Relaxed structures: I41/amd Sn(100) on Pmmn RuB2(001)

3 cells of Sn(100) on 4 of RuB2(001), with [010] along [100]; the film is strained by −2.0% and −2.8% in the plane and +1.7% along its normal. The learned potential PET-MAD placed the film on the substrate, for up to three pairs of terminations. DFT then relaxed up to 6 Å on each side of the interface, with the rest of the substrate held and the rest of the film rigid, and the same atoms of each slab alone.

The strained slab of I41/amd Sn(100) alone (Sn24), relaxed in r2SCAN+rVV10:
24
Lattice="5.7218 0 0 0 9.2898 0 0 0 22.4" pbc="T T F"
Sn 4.289 1.095 6.759
Sn 1.429 2.015 6.763
Sn 4.289 4.191 6.758
Sn 1.429 5.111 6.757
Sn 4.289 7.288 6.763
Sn 1.429 8.208 6.757
Sn 4.288 0.945 9.669
Sn 1.427 2.167 9.673
Sn 4.288 4.041 9.668
Sn 1.427 5.263 9.668
Sn 4.288 7.138 9.672
Sn 1.427 8.36 9.668
Sn 4.29 0.99 12.693
Sn 1.433 2.122 12.695
Sn 4.29 4.087 12.693
Sn 1.433 5.219 12.695
Sn 4.29 7.184 12.693
Sn 1.433 8.316 12.695
Sn 4.285 0.576 15.663
Sn 1.425 2.531 15.663
Sn 4.285 3.672 15.663
Sn 1.425 5.628 15.663
Sn 4.285 6.769 15.663
Sn 1.425 8.725 15.663
